Relaxed structures: P-4m2 Si3Ge(112) [diamond structure (110)] on F-43m AlP(110)

1 cell of Si3Ge(112) on 2 of AlP(110), with [1-10] along [001]; the film is strained by −0.1% and −0.4% in the plane and +0.2% along its normal. The learned potential PET-MAD placed the film on the substrate, for up to three pairs of terminations. DFT then relaxed up to 6 Å on each side of the interface, with the rest of the substrate held and the rest of the film rigid, and the same atoms of each slab alone.

The interface (Al20Ge12H4P20Si36), relaxed in r2SCAN+rVV10:
92
Lattice="0 5.4636 0 -7.7267 0 0 0 0 56" pbc="T T F"
P -3.868 1.223 6.985
P -0.005 1.223 6.985
Al -5.799 2.326 7.592
Al -1.936 2.326 7.592
Al -3.864 0.003 9.007
Al -0.001 0.003 9.007
P -5.797 4.099 9.101
P -1.934 4.099 9.101
P -3.863 1.342 11
P 0 1.342 11
Al -5.794 2.717 11.039
Al -1.93 2.717 11.039
Al -3.863 0 12.947
Al 0 0 12.947
P -5.795 4.098 12.947
P -1.932 4.098 12.947
P -3.863 1.366 14.878
P 0 1.366 14.878
Al -5.795 2.732 14.878
Al -1.932 2.732 14.878
Al -3.863 0 16.81
Al 0 0 16.81
P -5.795 4.098 16.81
P -1.932 4.098 16.81
P -3.863 1.366 18.742
P 0 1.366 18.742
Al -5.795 2.732 18.742
Al -1.932 2.732 18.742
P -5.797 4.096 20.681
P -1.931 4.094 20.683
Al -3.864 5.457 20.664
Al -0.001 5.46 20.665
P -3.867 1.362 22.581
P 0 1.364 22.585
Al -5.794 2.725 22.616
Al -1.936 2.719 22.617
Al -0.006 0.034 24.539
P -5.788 4.124 24.546
P -1.944 4.124 24.541
Al -3.863 0.067 24.557
Si -3.856 1.568 26.485
Ge -0.016 1.551 26.465
Si -5.786 2.908 26.486
Si -1.949 2.942 26.502
Si -3.845 0.25 28.422
Ge -5.804 4.348 28.4
Si -1.933 4.346 28.409
Si -0.028 0.258 28.456
Si -1.918 2.981 30.342
Ge -3.869 1.606 30.379
Si -0.006 1.611 30.373
Si -5.82 2.978 30.367
Si -3.895 0.231 32.324
Si -7.702 0.258 32.294
Si -5.804 4.332 32.302
Ge -1.926 4.346 32.316
Si -3.882 1.6 34.244
Si -5.779 2.99 34.236
Ge -0.004 1.614 34.258
Si -1.972 2.963 34.266
Si -0.049 0.231 36.208
Si -3.857 0.258 36.178
Ge -5.808 4.346 36.2
Si -1.959 4.332 36.186
Ge -3.885 1.614 38.142
Si -0.036 1.6 38.128
Si -5.853 2.963 38.15
Si -1.934 2.99 38.12
Si -3.931 0.231 40.092
Si -0.011 0.258 40.062
Si -5.84 4.332 40.07
Ge -1.962 4.346 40.084
Si -3.918 1.6 42.011
Ge -0.04 1.614 42.026
Si -5.816 2.99 42.004
Si -2.008 2.963 42.034
Si -3.878 0.247 43.935
Si -1.979 4.33 43.948
Si -0.071 0.233 43.975
Ge -5.831 4.345 43.964
Ge -3.897 1.6 45.903
Si -0.044 1.605 45.88
Si -5.858 2.96 45.91
Si -1.948 2.978 45.874
Si -3.924 0.199 47.831
Si -0.015 0.254 47.797
Si -5.849 4.342 47.801
Ge -1.952 4.352 47.814
H -3.925 1.084 49.034
H -0.002 1.129 49.009
H -1.924 3.437 49.05
H -5.879 3.483 49.025

The strained slab of P-4m2 Si3Ge(112) [diamond structure (110)] alone (Ge12H4Si36), relaxed in r2SCAN+rVV10:
52
Lattice="0 5.4636 0 -7.7267 0 0 0 0 38.4" pbc="T T F"
Ge -0.041 1.316 7.758
Si -3.857 1.496 8.017
Si -5.868 2.518 8.609
Si -1.886 2.579 8.636
Si -3.853 0.213 9.999
Si -0.037 0.327 10.039
Ge -5.843 4.361 10.068
Si -1.908 4.368 10.101
Ge -3.877 1.572 11.994
Si -0.009 1.608 12.014
Si -5.823 2.967 12.044
Si -1.926 2.967 12.02
Si -3.901 0.232 13.984
Si -7.708 0.259 13.954
Si -5.811 4.333 13.962
Ge -1.933 4.347 13.976
Si -3.888 1.601 15.904
Ge -0.01 1.615 15.918
Si -5.786 2.991 15.896
Si -1.978 2.964 15.926
Si -3.863 0.259 17.838
Si -1.965 4.333 17.846
Si -0.056 0.232 17.868
Ge -5.814 4.347 17.86
Ge -3.892 1.615 19.802
Si -0.043 1.601 19.787
Si -5.86 2.964 19.809
Si -1.941 2.991 19.78
Si -0.018 0.259 21.721
Si -5.847 4.333 21.729
Ge -1.969 4.347 21.744
Si -3.937 0.232 21.751
Si -3.924 1.601 23.671
Ge -0.046 1.615 23.685
Si -5.822 2.991 23.663
Si -2.014 2.964 23.693
Si -3.884 0.248 25.595
Si -0.078 0.234 25.634
Ge -5.838 4.346 25.623
Si -1.986 4.331 25.608
Si -0.05 1.606 27.54
Si -1.955 2.979 27.533
Ge -3.903 1.601 27.563
Si -5.865 2.961 27.569
Si -3.93 0.2 29.491
Si -0.021 0.255 29.456
Si -5.855 4.343 29.46
Ge -1.958 4.353 29.473
H -3.931 1.085 30.694
H -0.008 1.13 30.669
H -1.93 3.438 30.709
H -5.886 3.484 30.685
